Relaxed structures: P63/mmc TlInS2(0001) on F-43m ZnS(111)A

4 cells of TlInS2(0001) on 4 of ZnS(111)A, with [1-210] along [10-1]; the film is strained by −1.2% and −1.2% in the plane and +0.9% along its normal. The learned potential PET-MAD placed the film on the substrate, for up to three pairs of terminations. DFT then relaxed up to 6 Å on each side of the interface, with the rest of the substrate held and the rest of the film rigid, and the same atoms of each slab alone.

The interface (12 In, 56 S, 12 Tl and 32 Zn atoms), relaxed in r2SCAN+rVV10:
112
Lattice="7.595 0 0 -3.7975 6.5775 0 0 0 60.48" pbc="T T F"
Zn -0.002 6.574 6.64
S 3.798 4.388 7.373
S 1.969 1.057 7.458
S 5.622 1.058 7.45
S 0.003 4.468 7.471
Zn -0.002 2.191 8.041
Zn 3.796 2.352 8.353
Zn -2.036 5.405 8.358
Zn 2.04 5.409 8.356
S 0 2.194 10.448
S 3.797 2.2 10.652
S -1.904 5.479 10.657
S 1.905 5.481 10.654
Zn 0.001 0.033 11.368
Zn 3.798 0.003 11.374
Zn -1.873 3.274 11.367
Zn 1.873 3.276 11.366
S 0 0 13.693
S 3.798 0 13.693
S -1.899 3.289 13.693
S 1.899 3.289 13.693
Zn 1.899 1.096 14.468
Zn 5.696 1.096 14.468
Zn 0 4.385 14.468
Zn 3.797 4.385 14.468
S 1.899 1.096 16.794
S 5.696 1.096 16.794
S 0 4.385 16.794
S 3.797 4.385 16.794
Zn 0 2.192 17.569
Zn 3.797 2.192 17.569
Zn -1.899 5.481 17.569
Zn 1.899 5.481 17.569
S 0 2.192 19.894
S 3.797 2.192 19.894
S -1.899 5.481 19.894
S 1.899 5.481 19.894
Zn 0 0 20.669
Zn 3.798 0 20.669
Zn -1.899 3.289 20.669
Zn 1.899 3.289 20.669
S 0 0 22.995
S 3.798 0 22.995
S -1.899 3.289 22.995
S 1.899 3.289 22.995
Zn 1.899 1.096 23.77
Zn 5.696 1.096 23.77
Zn 0 4.385 23.77
Zn 3.797 4.385 23.77
S 1.899 1.093 26.092
S 5.696 1.098 26.08
S -0.01 4.392 26.103
S 3.802 4.388 26.092
Zn 3.797 2.194 26.831
Zn 0.002 2.184 26.881
Zn -1.919 5.494 26.923
Zn 1.909 5.486 26.881
S 0.005 2.041 29.193
S 3.807 2.19 29.203
S 2.037 5.56 29.193
S -2.009 5.549 29.269
Zn -1.783 3.336 29.39
Zn 0.02 6.459 29.389
Zn 1.796 3.353 29.566
Tl 7.527 0.051 31.903
Tl 1.805 3.356 32.295
S -0.13 2.289 33.997
S 3.677 2.278 34.021
S -2.019 5.565 34.03
S 1.763 5.567 33.996
In 1.78 1.168 35.454
In 5.557 1.191 35.515
In -0.149 4.487 35.479
In 3.689 4.475 35.454
S 3.678 0.09 36.941
S 7.451 0.099 36.926
S 1.76 3.383 36.917
S 5.571 3.37 36.94
Tl -0.133 2.284 39.219
Tl 3.664 2.284 39.219
Tl -2.032 5.573 39.219
Tl 1.766 5.573 39.219
S 3.665 0.091 41.511
S 7.463 0.091 41.511
S 1.766 3.38 41.511
S 5.564 3.38 41.511
In 1.766 1.185 42.97
In 5.564 1.185 42.97
In -0.132 4.474 42.97
In 3.665 4.474 42.97
S -0.132 2.279 44.43
S 3.665 2.279 44.43
S -2.031 5.568 44.43
S 1.767 5.568 44.43
Tl 3.668 0.088 46.72
Tl 7.465 0.088 46.72
Tl 1.769 3.376 46.72
Tl 5.567 3.376 46.72
S -0.114 2.269 49.013
S 3.653 2.288 49.002
S -2.043 5.577 49.002
S 1.784 5.558 49.013
In 1.786 1.176 50.458
In 5.548 1.198 50.469
In -0.149 4.487 50.469
In 3.684 4.465 50.458
S 3.674 0.086 51.904
S 7.45 0.096 51.937
S 1.753 3.385 51.937
S 5.573 3.374 51.904
Tl -0.159 2.301 53.881
Tl 1.74 5.59 53.881

The strained slab of P63/mmc TlInS2(0001) alone (12 In, 24 S and 12 Tl atoms), relaxed in r2SCAN+rVV10:
48
Lattice="7.595 0 0 -3.7975 6.5775 0 0 0 35.84" pbc="T T F"
Tl 7.505 0.07 7.036
Tl 1.81 3.358 7.036
S -0.124 2.282 8.937
S 1.774 5.571 8.937
S 3.659 2.291 8.976
S -2.038 5.58 8.976
In 1.779 1.184 10.411
In 5.547 1.2 10.431
In -0.149 4.489 10.431
In 3.678 4.472 10.41
S 3.675 0.089 11.88
S 7.444 0.105 11.872
S 1.747 3.394 11.872
S 5.574 3.377 11.88
Tl -0.137 2.288 14.167
Tl 3.661 2.288 14.167
Tl -2.035 5.577 14.167
Tl 1.762 5.577 14.167
S 3.662 0.095 16.459
S 7.459 0.095 16.459
S 1.763 3.384 16.459
S 5.561 3.384 16.459
In 1.763 1.189 17.918
In 5.56 1.189 17.918
In -0.136 4.478 17.918
In 3.662 4.478 17.918
S -0.135 2.283 19.377
S 3.662 2.283 19.377
S -2.034 5.572 19.377
S 1.763 5.572 19.377
Tl 3.665 0.092 21.668
Tl 7.462 0.092 21.668
Tl 1.766 3.38 21.668
Tl 5.563 3.38 21.668
S 3.65 2.292 23.95
S -2.047 5.581 23.95
S -0.118 2.273 23.961
S 1.781 5.562 23.961
In 1.782 1.18 25.406
In 5.544 1.202 25.417
In -0.152 4.491 25.417
In 3.681 4.468 25.406
S 3.671 0.089 26.852
S 7.446 0.1 26.885
S 1.75 3.389 26.885
S 5.57 3.378 26.852
Tl -0.162 2.305 28.829
Tl 1.737 5.593 28.829

The interface (12 In, 56 S, 12 Tl and 32 Zn atoms), relaxed in r2SCAN+rVV10:
112
Lattice="7.595 0 0 -3.7975 6.5775 0 0 0 60.48" pbc="T T F"
S 1.9 1.062 6.591
S -0.032 4.409 6.593
S 3.834 4.409 6.592
Zn 0.385 2.419 7.525
Zn 3.415 2.419 7.522
Zn 1.9 5.043 7.523
Zn -1.897 5.488 7.465
S -0.017 2.185 9.789
S 3.81 2.186 9.787
S -1.898 5.483 9.811
S 1.898 5.5 9.787
Zn -1.901 3.311 10.567
Zn 1.896 3.291 10.579
Zn -3.78 6.568 10.567
Zn -0.018 6.57 10.567
S 0 0 12.896
S 3.798 0 12.896
S -1.899 3.289 12.896
S 1.899 3.289 12.896
Zn 1.899 1.096 13.671
Zn 5.696 1.096 13.671
Zn 0 4.385 13.671
Zn 3.797 4.385 13.671
S 1.899 1.096 15.997
S 5.696 1.096 15.997
S 0 4.385 15.997
S 3.797 4.385 15.997
Zn 0 2.192 16.772
Zn 3.797 2.192 16.772
Zn -1.899 5.481 16.772
Zn 1.899 5.481 16.772
S 0 2.192 19.097
S 3.797 2.192 19.097
S -1.899 5.481 19.097
S 1.899 5.481 19.097
Zn 0 0 19.872
Zn 3.798 0 19.872
Zn -1.899 3.289 19.872
Zn 1.899 3.289 19.872
S 0 0 22.198
S 3.798 0 22.198
S -1.899 3.289 22.198
S 1.899 3.289 22.198
Zn 1.899 1.096 22.973
Zn 5.696 1.096 22.973
Zn 0 4.385 22.973
Zn 3.797 4.385 22.973
S 1.825 1.1 25.306
S 5.773 1.098 25.304
S -0.007 4.374 25.328
S 3.801 4.369 25.273
Zn 3.8 2.14 25.911
Zn 1.91 5.47 26.039
Zn -1.916 5.477 26.063
Zn 0.002 2.245 26.318
S 3.802 2.107 28.18
S -1.946 5.442 28.416
S 1.935 5.407 28.381
Zn 0.01 6.521 28.62
S -0.004 2.336 28.742
Zn -0.029 0.07 28.94
Zn 2.207 3.27 29.507
Zn 5.357 3.309 29.511
S 3.768 3.758 31.082
Tl 5.635 0.898 32.065
Tl 0.041 4.143 32.122
S 5.708 3.047 34.014
S -0.016 6.364 33.971
S 3.76 6.372 34.047
S 1.838 3.074 34.062
In -0.021 1.962 35.492
In 3.753 1.992 35.488
In -1.959 5.28 35.482
In 1.882 5.263 35.469
S 1.889 0.875 36.949
S 5.633 0.888 36.946
S -0.061 4.202 36.937
S 3.774 4.16 36.943
Tl 1.858 3.079 39.223
Tl 5.656 3.079 39.223
Tl -0.04 6.368 39.223
Tl 3.757 6.368 39.223
S 1.859 0.886 41.515
S 5.657 0.886 41.515
S -0.039 4.174 41.515
S 3.758 4.174 41.515
In -0.04 1.98 42.974
In 3.758 1.98 42.974
In -1.938 5.269 42.974
In 1.859 5.269 42.974
S 1.859 3.074 44.433
S 5.657 3.074 44.433
S -0.039 6.363 44.433
S 3.758 6.363 44.433
Tl 1.862 0.882 46.723
Tl 5.66 0.882 46.723
Tl -0.037 4.171 46.723
Tl 3.761 4.171 46.723
S 1.847 3.083 49.005
S 5.674 3.064 49.017
S -0.022 6.353 49.017
S 3.746 6.372 49.005
In -0.02 1.971 50.462
In 3.742 1.993 50.473
In -1.955 5.281 50.473
In 1.878 5.259 50.462
S 1.868 0.88 51.908
S 5.644 0.891 51.94
S -0.052 4.18 51.94
S 3.767 4.169 51.908
Tl 5.63 3.096 53.885
Tl -0.066 6.384 53.885
